Relaxed structures from a DFT study of interstitial Au at the coherent twin boundary on (111) in Ge (Fd-3m)

They can include metastable forms, forms that only their symmetry keeps from distorting, and reference structures, such as a clean host or a free molecule. Many lattices were held, and may come from another functional. Learned potentials proposed many of the starting structures, and made any amorphous part.

A periodic cell with the fault and a point defect at one site (1 Au and 240 Ge atoms, charge +1), relaxed in r2SCAN:
241
Lattice="12.0491 -6.9566 0 0 13.9131 0 0 0 32.8123" pbc="T T T"
Ge 6.025 -3.477 2.433
Ge 10.044 -3.479 2.443
Ge 0.001 0.001 2.44
Ge 4.017 0.001 2.439
Ge 8.034 0.001 2.434
Ge 2.009 3.478 2.439
Ge 6.023 3.478 2.443
Ge 10.042 3.479 2.434
Ge 0.001 6.957 2.433
Ge 4.017 6.957 2.434
Ge 8.034 6.957 2.434
Ge 2.009 10.438 2.442
Ge 8.032 -4.638 3.247
Ge 6.027 -1.159 3.248
Ge 10.043 -1.156 3.248
Ge 8.036 2.319 3.248
Ge 2.01 5.799 3.248
Ge 6.026 5.8 3.248
Ge 10.041 5.798 3.249
Ge 0 9.275 3.248
Ge 4.02 9.275 3.247
Ge 2.01 -1.154 3.259
Ge 0.005 2.318 3.259
Ge 4.015 2.318 3.259
Ge 2.009 -1.155 5.716
Ge 6.029 -1.161 5.702
Ge 10.041 -1.155 5.7
Ge 0.004 2.318 5.716
Ge 4.014 2.318 5.716
Ge 8.037 2.318 5.7
Ge 12.046 2.317 5.7
Ge 2.009 5.802 5.702
Ge 6.026 5.802 5.7
Ge 10.038 5.796 5.703
Ge 4.021 9.274 5.7
Ge 8.029 9.274 5.7
Ge 4.022 -2.321 6.515
Ge 8.04 -2.321 6.516
Ge 6.032 1.16 6.515
Ge 10.042 1.161 6.532
Ge 0 4.644 6.516
Ge 4.02 4.644 6.516
Ge 8.029 4.636 6.517
Ge 12.047 4.635 6.516
Ge 2.01 8.124 6.516
Ge 6.026 8.117 6.532
Ge 10.037 8.116 6.516
Ge 2.009 1.16 6.56
Ge 8.044 -2.324 8.991
Ge 12.041 -2.306 8.989
Ge 6.041 1.164 8.989
Ge 10.042 1.161 9.013
Ge 4.028 4.65 8.989
Ge 8.025 4.634 8.992
Ge 12.046 4.625 8.99
Ge 2.009 8.129 8.991
Ge 6.026 8.117 9.013
Ge 10.028 8.121 8.99
Ge 4.023 11.582 8.989
Ge 2.009 1.161 9.057
Ge 8.03 -4.634 9.835
Ge 12.02 -4.619 9.819
Ge 6.032 -1.162 9.785
Ge 10.038 -1.158 9.834
Ge 4.046 2.336 9.817
Ge 8.036 2.323 9.835
Ge 2.009 5.806 9.785
Ge 6.029 5.799 9.835
Ge 10.036 5.795 9.785
Ge 0.001 9.272 9.835
Ge 4.015 9.273 9.834
Ge 2.009 12.72 9.819
Ge 6.123 -1.211 12.225
Ge 9.953 5.747 12.226
Ge 2.013 5.909 12.225
Ge 11.886 -4.534 12.272
Ge 10.043 -1.146 12.293
Ge 8.047 2.314 12.293
Ge 12.034 2.31 12.293
Ge 4.179 2.412 12.269
Ge 6.027 5.813 12.293
Ge 4.028 9.271 12.293
Ge 8.016 9.268 12.293
Ge 2.016 12.563 12.271
Au 2.009 1.16 12.678
Ge 4.177 -0.098 13.15
Ge 8.049 0.009 13.126
Ge 12.038 0.005 13.126
Ge 10.041 3.466 13.127
Ge 2.001 3.666 13.15
Ge 4.032 6.967 13.126
Ge 8.022 6.963 13.127
Ge 6.023 10.423 13.126
Ge 9.939 -3.423 13.197
Ge 6.119 3.534 13.197
Ge 11.893 6.868 13.152
Ge 2.004 10.321 13.197
Ge 6.028 -3.478 15.587
Ge 10.034 -3.474 15.641
Ge 4.043 -0.015 15.603
Ge 8.036 -0.003 15.587
Ge 2.007 3.51 15.604
Ge 6.03 3.482 15.641
Ge 10.037 3.478 15.588
Ge 12.023 6.943 15.605
Ge 0.001 6.96 15.587
Ge 4.015 6.961 15.587
Ge 8.03 6.954 15.588
Ge 2.008 10.428 15.641
Ge 8.021 -2.313 16.428
Ge 12.046 -2.305 16.43
Ge 2.008 1.16 16.366
Ge 6.037 1.154 16.429
Ge 10.04 1.159 16.406
Ge 8.043 4.644 16.428
Ge 12.037 4.629 16.429
Ge 4.018 4.652 16.429
Ge 2.007 8.104 16.428
Ge 6.024 8.116 16.406
Ge 10.027 8.111 16.43
Ge 4.026 11.586 16.429
Ge 2.008 1.16 18.84
Ge 8.025 -2.316 18.883
Ge 12.045 -2.315 18.883
Ge 6.029 1.159 18.883
Ge 10.04 1.159 18.867
Ge 4.018 4.642 18.883
Ge 8.038 4.641 18.883
Ge 12.046 4.633 18.883
Ge 2.007 8.108 18.883
Ge 6.024 8.116 18.867
Ge 10.035 8.116 18.883
Ge 4.018 11.589 18.883
Ge 2.007 -1.156 19.679
Ge 6.02 -1.159 19.699
Ge 10.035 -1.157 19.692
Ge 0.002 2.316 19.679
Ge 4.012 2.317 19.679
Ge 8.036 2.32 19.692
Ge 12.047 2.313 19.692
Ge 2.006 5.793 19.699
Ge 6.027 5.8 19.692
Ge 10.042 5.798 19.699
Ge 4.016 9.269 19.692
Ge 8.026 9.276 19.692
Ge 2.008 -1.156 22.136
Ge 6.023 -1.159 22.15
Ge 10.039 -1.158 22.145
Ge 0.003 2.317 22.136
Ge 4.013 2.317 22.136
Ge 8.035 2.319 22.145
Ge 2.008 5.796 22.15
Ge 6.026 5.799 22.145
Ge 10.042 5.798 22.15
Ge -0.001 9.273 22.145
Ge 4.017 9.273 22.145
Ge 8.03 9.275 22.145
Ge 10.041 -3.48 22.955
Ge 0.001 0 22.961
Ge 4.014 0 22.961
Ge 8.031 0 22.965
Ge 12.048 -0.001 22.964
Ge 2.007 3.476 22.961
Ge 6.022 3.477 22.955
Ge 10.041 3.478 22.965
Ge 4.016 6.955 22.965
Ge 8.032 6.957 22.965
Ge 2.007 10.436 22.955
Ge 6.023 10.434 22.964
Ge 10.041 -3.48 25.433
Ge 0 0 25.438
Ge 4.015 0 25.438
Ge 8.032 -0.001 25.44
Ge 2.007 3.476 25.438
Ge 6.022 3.477 25.433
Ge 10.04 3.477 25.44
Ge -0.001 6.956 25.44
Ge 4.016 6.956 25.44
Ge 8.032 6.956 25.44
Ge 2.007 10.435 25.433
Ge 6.024 10.434 25.44
Ge 8.034 -4.637 26.255
Ge 2.008 -1.16 26.255
Ge 6.024 -1.159 26.256
Ge 10.041 -1.161 26.255
Ge 0 2.319 26.255
Ge 4.017 2.318 26.255
Ge 8.032 2.319 26.255
Ge 2.008 5.796 26.256
Ge 6.024 5.795 26.255
Ge 10.041 5.797 26.256
Ge 0.001 9.276 26.255
Ge 4.015 9.276 26.255
Ge 8.033 -4.638 28.709
Ge 2.007 -1.16 28.709
Ge 6.024 -1.16 28.71
Ge 10.041 -1.161 28.709
Ge -0.001 2.318 28.709
Ge 4.016 2.318 28.709
Ge 8.031 2.318 28.709
Ge 2.008 5.796 28.71
Ge 6.024 5.795 28.709
Ge 10.04 5.796 28.71
Ge 0 9.275 28.709
Ge 4.015 9.275 28.709
Ge 10.041 -5.797 29.523
Ge 4.016 -2.319 29.523
Ge 8.033 -2.32 29.523
Ge 2.008 1.159 29.522
Ge 6.024 1.159 29.524
Ge 10.041 1.159 29.52
Ge 0 4.637 29.523
Ge 4.016 4.637 29.523
Ge 8.032 4.637 29.523
Ge 2.008 8.116 29.523
Ge 6.025 8.115 29.52
Ge 0.001 11.594 29.523
Ge 10.042 -5.797 31.98
Ge 4.016 -2.318 31.979
Ge 8.034 -2.32 31.979
Ge 2.008 1.159 31.979
Ge 6.024 1.159 31.98
Ge 10.041 1.159 31.976
Ge 0 4.637 31.98
Ge 4.016 4.637 31.98
Ge 8.032 4.637 31.98
Ge 2.008 8.118 31.979
Ge 6.025 8.116 31.976
Ge 0.001 11.595 31.98
Ge 6.025 -3.478 32.79
Ge 10.043 -3.479 32.797
Ge 0.001 0 32.795
Ge 4.017 0 32.795
Ge 8.034 0 32.791
Ge 2.009 3.478 32.795
Ge 6.024 3.478 32.797
Ge 10.042 3.478 32.791
Ge 0.001 6.957 32.79
Ge 4.017 6.957 32.791
Ge 8.034 6.957 32.791
Ge 2.009 10.437 32.797

A periodic cell with the fault and a point defect at one site (1 Au and 240 Ge atoms, charge +1), relaxed in r2SCAN:
241
Lattice="12.0491 -6.9566 0 0 13.9131 0 0 0 32.8123" pbc="T T T"
Ge 6.022 -3.477 2.434
Ge 10.035 -3.475 2.431
Ge 4.014 0.002 2.436
Ge 8.031 0.002 2.435
Ge 12.04 0.001 2.43
Ge 2.007 3.482 2.434
Ge 6.033 3.485 2.425
Ge 10.041 3.481 2.432
Ge 4.014 6.956 2.432
Ge 8.028 6.964 2.43
Ge 12.046 6.956 2.434
Ge 2.007 10.425 2.424
Ge 12.045 -4.634 3.241
Ge 6.023 -1.157 3.246
Ge 4.026 2.329 3.235
Ge 8.036 2.322 3.247
Ge 12.047 2.319 3.245
Ge 2.001 5.803 3.242
Ge 6.025 5.801 3.245
Ge 10.033 5.802 3.242
Ge 4.017 9.273 3.247
Ge 2.005 12.742 3.235
Ge 8.031 -4.632 3.253
Ge 10.036 -1.159 3.253
Ge 8.032 -4.63 5.709
Ge 12.036 -4.63 5.696
Ge 6.026 -1.16 5.699
Ge 10.034 -1.162 5.709
Ge 4.049 2.337 5.687
Ge 8.043 2.321 5.702
Ge 12.045 2.315 5.699
Ge 1.994 5.808 5.695
Ge 6.027 5.804 5.699
Ge 10.025 5.804 5.695
Ge 4.019 9.267 5.701
Ge 2.009 12.719 5.688
Ge 2.032 1.148 6.401
Ge 10.037 -5.796 6.529
Ge 8.026 -2.314 6.541
Ge 12.047 -2.313 6.53
Ge 6.041 1.158 6.518
Ge 10.044 1.156 6.53
Ge 8.027 4.638 6.529
Ge 12.026 4.636 6.507
Ge 4.007 4.661 6.507
Ge 2.006 8.123 6.529
Ge 6.03 8.118 6.529
Ge 4.027 11.583 6.518
Ge 1.924 1.208 8.849
Ge 10.01 -5.772 9.007
Ge 7.994 -2.296 9.023
Ge 12.013 -2.302 9.007
Ge 6.043 1.186 8.995
Ge 10.038 1.152 9.008
Ge 8.007 4.643 9.008
Ge 11.911 4.608 8.98
Ge 3.974 4.777 8.98
Ge 1.993 8.139 9.008
Ge 6.03 8.125 9.007
Ge 4.003 11.569 8.994
Ge 8.013 -4.614 9.846
Ge 12.018 -4.619 9.822
Ge 10.01 -1.154 9.846
Ge 8.049 2.326 9.833
Ge 12.029 2.312 9.845
Ge 4.094 2.479 9.759
Ge 6.021 5.819 9.845
Ge 4.018 9.26 9.833
Ge 1.909 12.612 9.756
Ge 5.976 -1.13 9.857
Ge 1.948 5.834 9.856
Ge 9.98 5.832 9.856
Au 3.021 0.578 11.061
Ge 8.061 -4.64 12.301
Ge 6.053 -1.174 12.325
Ge 10.058 -1.18 12.301
Ge 0.044 2.296 12.288
Ge 8.092 2.289 12.288
Ge 2.005 5.815 12.312
Ge 6.043 5.808 12.302
Ge 10.026 5.794 12.311
Ge 4.074 9.242 12.288
Ge 0.003 9.257 12.302
Ge 4.111 2.458 12.401
Ge 1.937 12.607 12.399
Ge 6.057 -3.491 13.134
Ge 10.076 -3.497 13.12
Ge 8.061 -0.019 13.135
Ge 12.042 -0.007 13.136
Ge 2.017 3.507 13.148
Ge 10.066 3.478 13.133
Ge 4.03 6.937 13.133
Ge 12.03 6.937 13.147
Ge 8.037 6.967 13.135
Ge 6.162 3.511 13.161
Ge 2.05 10.303 13.16
Ge 4.095 -0.044 13.29
Ge 6.033 -3.48 15.592
Ge 10.051 -3.483 15.583
Ge 8.039 -0.005 15.592
Ge 12.045 0 15.594
Ge 2.004 3.496 15.603
Ge 6.044 3.484 15.614
Ge 10.044 3.477 15.592
Ge 4.019 6.957 15.592
Ge 8.031 6.961 15.594
Ge 12.032 6.953 15.603
Ge 2.014 10.417 15.614
Ge 3.995 0.013 15.719
Ge 10.033 -5.794 16.42
Ge 8.042 -2.324 16.407
Ge 12.043 -2.314 16.42
Ge 1.968 1.182 16.434
Ge 6.044 1.165 16.431
Ge 10.04 1.161 16.415
Ge 4.023 4.64 16.412
Ge 8.048 4.647 16.425
Ge 2.007 8.1 16.424
Ge 6.023 8.116 16.414
Ge 0.002 11.588 16.412
Ge 4.021 11.574 16.431
Ge 10.04 -5.796 18.876
Ge 8.039 -2.322 18.867
Ge 2 1.164 18.888
Ge 6.035 1.16 18.886
Ge 10.043 1.159 18.872
Ge -0.001 4.639 18.876
Ge 4.022 4.636 18.87
Ge 8.041 4.64 18.879
Ge 2.01 8.107 18.879
Ge 6.026 8.115 18.871
Ge 0.004 11.59 18.87
Ge 4.021 11.585 18.886
Ge 12.042 -4.634 19.697
Ge 6.031 -1.164 19.687
Ge 10.041 -1.159 19.688
Ge 4.018 2.318 19.686
Ge 8.04 2.322 19.695
Ge 2.011 5.79 19.69
Ge 6.028 5.796 19.687
Ge 10.048 5.798 19.69
Ge 0.002 9.272 19.687
Ge 4.017 9.266 19.695
Ge 8.031 9.274 19.688
Ge 2.009 12.751 19.686
Ge 8.034 -4.638 22.141
Ge 12.047 -4.637 22.147
Ge 2.01 -1.161 22.14
Ge 6.029 -1.162 22.141
Ge 10.042 -1.16 22.142
Ge 4.018 2.318 22.14
Ge 8.037 2.319 22.146
Ge 2.011 5.793 22.143
Ge 6.027 5.796 22.14
Ge 10.046 5.797 22.143
Ge 0.002 9.274 22.14
Ge 4.018 9.271 22.146
Ge 10.039 -3.478 22.962
Ge 0.002 -0.001 22.96
Ge 4.019 -0.002 22.956
Ge 8.034 -0.001 22.961
Ge 2.009 3.475 22.961
Ge 6.026 3.477 22.958
Ge 10.044 3.478 22.961
Ge 0.002 6.954 22.957
Ge 4.018 6.952 22.962
Ge 8.035 6.955 22.958
Ge 2.009 10.433 22.959
Ge 6.025 10.432 22.96
Ge 10.039 -3.479 25.437
Ge 0.001 -0.001 25.436
Ge 4.017 -0.002 25.433
Ge 8.033 -0.001 25.436
Ge 2.008 3.476 25.436
Ge 6.024 3.477 25.434
Ge 10.042 3.477 25.437
Ge 0 6.955 25.434
Ge 4.017 6.954 25.437
Ge 8.033 6.955 25.434
Ge 2.007 10.434 25.435
Ge 6.024 10.433 25.436
Ge 8.033 -4.639 26.253
Ge 2.01 -1.16 26.252
Ge 6.025 -1.16 26.252
Ge 10.042 -1.159 26.254
Ge 0 2.319 26.253
Ge 4.017 2.317 26.252
Ge 8.033 2.319 26.252
Ge 2.009 5.796 26.252
Ge 6.026 5.796 26.253
Ge 10.042 5.797 26.252
Ge 0.001 9.274 26.253
Ge 4.016 9.275 26.252
Ge 12.047 -4.638 28.706
Ge 2.008 -1.16 28.706
Ge 6.023 -1.16 28.705
Ge 10.04 -1.16 28.707
Ge 4.015 2.317 28.706
Ge 8.031 2.319 28.706
Ge 12.048 2.318 28.706
Ge 2.007 5.795 28.704
Ge 6.024 5.797 28.706
Ge 10.04 5.797 28.704
Ge 4.014 9.275 28.705
Ge 8.031 9.275 28.706
Ge 10.04 -5.797 29.519
Ge 4.016 -2.318 29.519
Ge 8.031 -2.319 29.519
Ge 2.007 1.16 29.519
Ge 6.024 1.159 29.52
Ge 10.039 1.16 29.518
Ge -0.001 4.637 29.519
Ge 4.016 4.637 29.518
Ge 8.033 4.639 29.517
Ge 2.007 8.114 29.517
Ge 6.023 8.116 29.518
Ge 0 11.594 29.518
Ge 10.039 -5.796 31.975
Ge 4.015 -2.318 31.975
Ge 8.03 -2.318 31.975
Ge 12.047 -2.319 31.975
Ge 2.006 1.16 31.976
Ge 6.023 1.159 31.976
Ge 10.037 1.161 31.974
Ge 4.015 4.637 31.974
Ge 8.034 4.641 31.972
Ge 2.005 8.113 31.972
Ge 6.021 8.117 31.973
Ge -0.001 11.594 31.974
Ge 12.047 -6.956 32.789
Ge 6.023 -3.477 32.79
Ge 10.039 -3.477 32.787
Ge 4.014 0.002 32.791
Ge 8.031 0.001 32.79
Ge 12.045 0.001 32.787
Ge 2.007 3.48 32.79
Ge 6.027 3.481 32.783
Ge 10.04 3.48 32.788
Ge 4.015 6.956 32.788
Ge 8.03 6.961 32.787
Ge 2.007 10.432 32.783
